Relaxed structures from a DFT study of these cases, among others:
- the reaction Zn* + F* + HI(g) → ZnI* + HF(g) at a top Zn atom (originally bonded to 5 F) on ZnF2(110)
- the reaction ZnI* + F* → Zn vacancy + ZnFI(g) at a top Zn atom (originally bonded to 5 F) on ZnF2(110)
- the reaction Zn* + 2 F* → Zn vacancy + ZnF2(g) at a top Zn atom (originally bonded to 5 F) on ZnF2(110)
- the reaction Zn* + 2 F* + HI(g) → Zn vacancy + ZnFI(g) + HF(g) at a top Zn atom (originally bonded to 5 F) on ZnF2(110)
- the vacancy left by removing a top Zn atom (originally bonded to 5 F) and 2 F on ZnF2(110)
- the etch reaction ZnF2(s) + HI(g) → ZnFI(g) + HF(g) of bulk ZnF2 (P42/mnm)
- the reaction Zn* + F* + SiI4(g) → ZnI* + SiFI3(g) at a top Zn atom (originally bonded to 5 F) on ZnF2(110)
- the reaction Zn* + 2 F* + SiI4(g) → Zn vacancy + ZnFI(g) + SiFI3(g) at a top Zn atom (originally bonded to 5 F) on ZnF2(110)

They can include metastable forms and reference structures, such as a clean host or a free molecule. Learned potentials proposed many of the starting structures, and made any amorphous part.

A slab (F95IZn48), relaxed in r2SCAN+rVV10 with the first 40 atoms held:
144
Lattice="13.2354 0 0 6.6177 12.4841 0 0 0 30" pbc="T T F"
F 0.038 0 6
F 6.654 0 6
F 6.655 3.121 6
F 13.273 3.121 6
F 6.655 6.242 6
F 13.272 6.242 6
F 6.656 9.364 6
F 13.272 9.363 6
F 4.474 1.561 6.997
F 11.092 1.561 6.997
F 4.474 4.682 6.997
F 11.091 4.682 6.997
F 4.474 7.803 6.997
F 11.091 7.803 6.997
F 11.091 10.924 6.997
F 17.709 10.924 6.997
Zn 6.56 1.561 7.133
Zn 13.178 1.561 7.133
Zn 6.56 4.682 7.133
Zn 13.178 4.682 7.133
Zn 6.56 7.803 7.133
Zn 13.178 7.803 7.133
Zn 6.56 10.924 7.133
Zn 13.178 10.924 7.133
F 2.024 1.561 7.246
F 8.642 1.561 7.245
F 8.642 4.682 7.246
F 15.259 4.682 7.246
F 8.642 7.803 7.246
F 15.259 7.803 7.245
F 8.642 10.924 7.246
F 15.259 10.924 7.246
Zn 3.267 0 7.312
Zn 9.885 0 7.311
Zn 3.267 3.121 7.311
Zn 9.884 3.121 7.311
Zn 9.884 6.242 7.312
Zn 16.502 6.242 7.311
Zn 9.884 9.363 7.312
Zn 16.502 9.363 7.311
F 13.055 0.007 8.553
F 6.454 3.124 8.559
F 13.091 3.126 8.558
F 6.446 6.243 8.558
F 13.093 6.243 8.562
F 6.454 9.362 8.559
F 13.09 9.359 8.558
F 13.055 12.479 8.553
F 3.43 0.014 9.259
F 3.398 3.131 9.269
F 10.047 3.146 9.262
F 3.405 6.242 9.269
F 10.037 6.242 9.284
F 10.047 9.339 9.262
F 16.633 9.354 9.269
F 16.666 12.471 9.259
F 1.328 1.549 10.407
F 7.928 1.544 10.385
F 7.944 4.696 10.428
F 7.944 7.79 10.429
F 7.927 10.941 10.386
F 14.563 10.937 10.407
Zn 6.606 0.002 10.549
Zn 13.224 0 10.549
Zn 9.921 1.553 10.518
Zn 13.25 3.114 10.543
F 14.561 4.703 10.475
F 14.56 7.783 10.475
Zn 13.25 9.372 10.543
Zn 9.921 10.932 10.517
Zn 3.313 1.572 10.565
Zn 6.641 3.126 10.558
Zn 3.32 4.686 10.564
Zn 9.937 4.698 10.615
Zn 6.624 6.243 10.56
Zn 13.237 6.243 10.57
Zn 9.937 7.788 10.616
Zn 16.556 7.798 10.564
Zn 6.641 9.359 10.559
Zn 16.548 10.914 10.565
F 5.299 1.578 10.693
F 11.914 1.567 10.689
F 5.304 4.68 10.69
F 11.939 4.686 10.686
F 5.304 7.805 10.69
F 11.939 7.8 10.687
F 11.914 10.919 10.689
F 18.534 10.907 10.694
F 3.21 0.006 11.84
F 9.705 3.072 11.799
F 9.705 9.414 11.799
F 16.444 12.478 11.839
F 3.206 3.134 11.864
F 9.831 6.243 11.921
F 16.467 6.242 11.871
F 16.441 9.351 11.864
F 13.51 3.058 12.528
F 13.51 9.428 12.529
F 6.784 12.46 12.55
F 6.785 0.026 12.55
F 6.817 3.145 12.564
F 6.774 6.242 12.574
F 6.816 9.339 12.564
F 13.423 6.242 12.671
F 11.281 4.486 13.415
F 11.282 7.999 13.416
Zn 9.929 3.09 13.745
Zn 9.929 9.395 13.745
Zn 3.392 0.021 13.79
F 11.227 1.544 13.832
Zn 3.32 3.142 13.818
Zn 3.389 6.242 13.819
Zn 16.559 9.343 13.817
F 11.227 10.94 13.836
Zn 16.628 12.464 13.789
F 4.609 1.601 13.862
Zn 13.255 4.591 13.906
F 4.589 4.669 13.928
Zn 10.235 6.243 13.922
F 4.59 7.816 13.928
Zn 13.255 7.893 13.905
F 17.845 10.884 13.86
Zn 13.306 1.507 13.964
Zn 6.686 1.589 13.985
Zn 6.757 4.699 13.996
Zn 6.757 7.786 13.996
Zn 6.687 10.897 13.985
Zn 13.307 10.977 13.965
F 8.772 1.523 14.121
F 2.162 1.555 14.144
F 15.398 10.929 14.144
F 8.771 10.963 14.119
F 8.879 4.71 14.174
F 15.332 4.723 14.154
F 8.879 7.776 14.175
F 15.334 7.761 14.153
F 6.562 0.032 15.12
F 6.657 3.145 15.126
F 13.232 3.073 15.094
F 6.603 6.243 15.135
F 6.657 9.34 15.126
F 13.235 9.411 15.095
F 19.793 12.453 15.12
I 12.171 6.242 15.883

A slab (F95IZn48), relaxed in r2SCAN+rVV10 with the first 40 atoms held:
144
Lattice="13.2354 0 0 6.6177 12.4841 0 0 0 30" pbc="T T F"
F 0.038 0 6
F 6.654 0 6
F 6.655 3.121 6
F 13.273 3.121 6
F 6.655 6.242 6
F 13.272 6.242 6
F 6.656 9.364 6
F 13.272 9.363 6
F 4.474 1.561 6.997
F 11.092 1.561 6.997
F 4.474 4.682 6.997
F 11.091 4.682 6.997
F 4.474 7.803 6.997
F 11.091 7.803 6.997
F 11.091 10.924 6.997
F 17.709 10.924 6.997
Zn 6.56 1.561 7.133
Zn 13.178 1.561 7.133
Zn 6.56 4.682 7.133
Zn 13.178 4.682 7.133
Zn 6.56 7.803 7.133
Zn 13.178 7.803 7.133
Zn 6.56 10.924 7.133
Zn 13.178 10.924 7.133
F 2.024 1.561 7.246
F 8.642 1.561 7.245
F 8.642 4.682 7.246
F 15.259 4.682 7.246
F 8.642 7.803 7.246
F 15.259 7.803 7.245
F 8.642 10.924 7.246
F 15.259 10.924 7.246
Zn 3.267 0 7.312
Zn 9.885 0 7.311
Zn 3.267 3.121 7.311
Zn 9.884 3.121 7.311
Zn 9.884 6.242 7.312
Zn 16.502 6.242 7.311
Zn 9.884 9.363 7.312
Zn 16.502 9.363 7.311
F 13.082 3.116 8.545
F 13.081 6.249 8.541
F 6.441 0.003 8.555
F 13.05 0 8.555
F 6.463 3.127 8.565
F 6.457 6.239 8.565
F 6.455 9.356 8.562
F 13.068 9.364 8.551
F 3.441 0.008 9.258
F 10.043 0.009 9.26
F 3.428 3.121 9.263
F 10.024 3.146 9.284
F 3.432 6.244 9.263
F 10.024 6.231 9.294
F 10.039 9.334 9.262
F 16.666 9.359 9.261
F 1.332 1.538 10.379
F 7.925 1.55 10.417
F 14.576 4.684 10.401
F 7.941 7.79 10.45
F 14.573 7.812 10.394
F 7.927 10.936 10.387
F 14.557 10.932 10.389
Zn 13.262 3.109 10.528
Zn 3.328 4.683 10.547
F 7.961 4.692 10.457
Zn 13.262 6.248 10.518
Zn 13.243 9.371 10.539
Zn 9.919 10.927 10.518
Zn 16.543 10.92 10.541
Zn 6.607 -0.001 10.552
Zn 13.223 0 10.554
Zn 3.317 1.564 10.558
Zn 9.918 1.57 10.552
Zn 6.648 3.129 10.566
F 11.952 4.681 10.627
Zn 6.638 6.237 10.568
Zn 9.935 7.78 10.608
Zn 16.561 7.803 10.555
Zn 6.633 9.361 10.56
F 5.304 1.581 10.711
F 11.912 1.575 10.702
F 5.311 4.681 10.706
Zn 9.958 4.69 10.662
F 5.31 7.794 10.711
F 11.936 7.798 10.7
F 11.911 10.92 10.686
F 18.53 10.913 10.696
F 3.187 0.004 11.838
F 3.181 3.13 11.846
F 16.44 6.241 11.848
F 9.739 9.407 11.803
F 16.414 9.357 11.848
F 16.419 12.464 11.825
F 9.7 3.071 11.885
F 9.848 6.261 11.955
F 13.568 3.046 12.508
F 13.542 6.274 12.521
F 13.488 9.408 12.529
F 6.818 3.169 12.587
F 6.805 6.2 12.595
F 6.807 9.363 12.563
F 6.796 12.47 12.553
F 13.387 12.476 12.555
F 11.343 4.532 13.235
F 11.266 8.032 13.559
Zn 3.364 0.024 13.789
F 11.234 1.462 13.774
F 4.577 1.585 13.795
Zn 10.09 3.048 13.831
Zn 3.277 3.125 13.795
F 4.526 4.66 13.844
Zn 13.276 4.65 13.821
Zn 3.358 6.253 13.794
F 4.573 7.823 13.832
Zn 16.547 9.338 13.799
Zn 9.848 9.419 13.755
F 11.185 10.926 13.849
Zn 16.547 12.43 13.774
Zn 10.482 6.278 13.908
Zn 13.287 7.838 13.882
F 17.808 10.894 13.857
Zn 13.296 1.537 13.971
Zn 6.672 1.553 13.962
Zn 6.588 4.684 14.002
Zn 6.744 7.798 13.984
Zn 6.645 10.923 13.991
Zn 13.257 10.918 13.991
F 8.746 1.483 14.094
F 8.81 7.835 14.147
F 8.726 11.004 14.14
F 2.136 1.571 14.206
F 15.31 4.727 14.172
F 15.334 7.75 14.193
F 15.35 10.88 14.156
F 12.529 6.229 14.837
F 13.058 3.154 15.029
F 6.517 0 15.112
F 13.16 0.001 15.128
F 6.445 3.103 15.11
F 6.37 6.259 15.109
F 13.198 9.326 15.103
F 6.589 9.355 15.119
I 9.185 4.73 15.539

A slab (F95IZn48), relaxed in r2SCAN+rVV10 with the first 40 atoms held:
144
Lattice="13.2354 0 0 6.6177 12.4841 0 0 0 30" pbc="T T F"
F 0.038 0 6
F 6.654 0 6
F 6.655 3.121 6
F 13.273 3.121 6
F 6.655 6.242 6
F 13.272 6.242 6
F 6.656 9.364 6
F 13.272 9.363 6
F 4.474 1.561 6.997
F 11.092 1.561 6.997
F 4.474 4.682 6.997
F 11.091 4.682 6.997
F 4.474 7.803 6.997
F 11.091 7.803 6.997
F 11.091 10.924 6.997
F 17.709 10.924 6.997
Zn 6.56 1.561 7.133
Zn 13.178 1.561 7.133
Zn 6.56 4.682 7.133
Zn 13.178 4.682 7.133
Zn 6.56 7.803 7.133
Zn 13.178 7.803 7.133
Zn 6.56 10.924 7.133
Zn 13.178 10.924 7.133
F 2.024 1.561 7.246
F 8.642 1.561 7.245
F 8.642 4.682 7.246
F 15.259 4.682 7.246
F 8.642 7.803 7.246
F 15.259 7.803 7.245
F 8.642 10.924 7.246
F 15.259 10.924 7.246
Zn 3.267 0 7.312
Zn 9.885 0 7.311
Zn 3.267 3.121 7.311
Zn 9.884 3.121 7.311
Zn 9.884 6.242 7.312
Zn 16.502 6.242 7.311
Zn 9.884 9.363 7.312
Zn 16.502 9.363 7.311
F 13.081 3.115 8.541
F 13.082 6.248 8.545
F 6.456 0.008 8.561
F 13.067 -0.001 8.551
F 6.458 3.124 8.565
F 6.464 6.236 8.565
F 6.441 9.36 8.555
F 13.05 9.363 8.555
F 3.432 0.004 9.261
F 10.04 0.029 9.262
F 3.432 3.119 9.263
F 10.025 3.132 9.293
F 3.429 6.242 9.263
F 10.025 6.218 9.283
F 10.043 9.355 9.26
F 16.677 9.355 9.257
F 1.338 1.551 10.394
F 7.942 1.573 10.45
F 14.577 4.679 10.401
F 7.925 7.813 10.416
F 14.568 7.825 10.379
F 7.939 10.916 10.389
F 14.546 10.911 10.387
Zn 13.263 3.116 10.519
Zn 3.329 4.681 10.548
F 7.962 4.671 10.456
Zn 13.263 6.254 10.528
Zn 9.926 10.929 10.542
Zn 16.538 10.921 10.517
Zn 6.626 12.477 10.539
Zn 6.634 0.001 10.559
Zn 3.327 1.561 10.555
Zn 9.936 1.583 10.608
Zn 6.639 3.126 10.568
F 11.952 4.682 10.626
Zn 6.649 6.234 10.566
Zn 9.919 7.794 10.552
Zn 16.553 7.8 10.557
Zn 6.608 9.364 10.553
Zn 13.224 9.363 10.553
F 5.312 1.569 10.714
F 11.936 1.566 10.701
F 5.313 4.683 10.709
Zn 9.958 4.673 10.66
F 5.305 7.782 10.712
F 11.913 7.789 10.703
F 11.914 10.934 10.698
F 18.529 10.928 10.687
F 3.178 0.007 11.847
F 3.204 3.123 11.847
F 16.417 6.234 11.846
F 9.799 9.383 11.824
F 16.421 9.36 11.838
F 16.356 12.44 11.802
F 9.701 6.292 11.884
F 9.847 3.103 11.954
F 13.543 3.09 12.522
F 13.569 6.317 12.508
F 6.873 12.44 12.53
F 6.812 -0.001 12.562
F 6.807 3.163 12.595
F 6.82 6.195 12.588
F 6.772 9.372 12.555
F 13.416 9.377 12.552
F 11.343 4.83 13.236
F 11.266 1.332 13.558
Zn 3.312 0.025 13.799
F 4.573 1.539 13.826
Zn 3.361 3.111 13.794
F 4.527 4.705 13.839
Zn 13.278 4.712 13.822
Zn 16.512 6.239 13.795
Zn 10.091 6.314 13.829
F 4.576 7.78 13.796
F 11.234 7.901 13.771
Zn 16.596 9.34 13.788
Zn 9.926 9.417 13.774
F 17.802 10.921 13.847
Zn 16.468 12.428 13.755
Zn 13.288 1.525 13.884
Zn 10.481 3.085 13.906
F 11.191 10.951 13.851
Zn 6.744 1.564 13.983
Zn 6.589 4.679 14.002
Zn 6.671 7.81 13.962
Zn 13.295 7.825 13.969
Zn 6.639 10.929 13.99
Zn 13.262 10.924 13.989
F 8.81 1.526 14.148
F 8.745 7.879 14.095
F 15.343 10.844 14.142
F 2.101 1.614 14.195
F 15.312 4.637 14.174
F 15.37 7.791 14.207
F 8.734 10.969 14.159
F 12.531 3.133 14.838
F 13.056 6.208 15.029
F 6.584 0.007 15.117
F 13.197 0.037 15.103
F 6.364 3.103 15.108
F 6.444 6.26 15.11
F 6.521 9.364 15.111
F 13.159 9.361 15.127
I 9.182 4.632 15.536
